Relaxed structures from a DFT study of these cases:
- a (100) superlattice of rutile TiO2 and GeO2; 2 and 2 cation planes in turn, stress-free
- rutile GeO2; stress-free

They can include metastable forms, forms that only their symmetry keeps from distorting, and reference structures, such as a clean host or a free molecule. Many lattices were held, and may come from another functional. Learned potentials proposed many of the starting structures, and made any amorphous part.

A crystal, started in the rutile structure (GeTiO4), relaxed in PBEsol with the lattice free:
{"group": "Pmn2_1", "cell": {"a": 2.906, "b": 9.041, "c": 4.515}, "sites": [["Ge", "2a", 0, 0.6204, 0.5011], ["O", "2a", 0, 0.2841, 0.8085], ["O", "2a", 0, 0.4767, 0.1885], ["O", "2a", 0, 0.771, 0.7944], ["O", "2a", 0, 0.9684, 0.1929], ["Ti", "2a", 0, 0.1304, 0.5039]]}

A crystal, started in the rutile structure (GeTiO4), relaxed in r2SCAN+rVV10 with the lattice free:
{"group": "Pmn2_1", "cell": {"a": 2.908, "b": 9.014, "c": 4.497}, "sites": [["Ge", "2a", 0, 0.6199, 0.5006], ["O", "2a", 0, 0.2847, 0.8085], ["O", "2a", 0, 0.4766, 0.19], ["O", "2a", 0, 0.7703, 0.7933], ["O", "2a", 0, 0.9683, 0.1939], ["Ti", "2a", 0, 0.1307, 0.503]]}

A crystal, started in the rutile structure (GeTiO4), relaxed in LDA with the lattice free:
{"group": "Pmn2_1", "cell": {"a": 2.887, "b": 8.959, "c": 4.473}, "sites": [["Ge", "2a", 0, 0.6202, 0.5005], ["O", "2a", 0, 0.284, 0.8082], ["O", "2a", 0, 0.477, 0.1887], ["O", "2a", 0, 0.7707, 0.794], ["O", "2a", 0, 0.9686, 0.1945], ["Ti", "2a", 0, 0.1302, 0.5034]]}
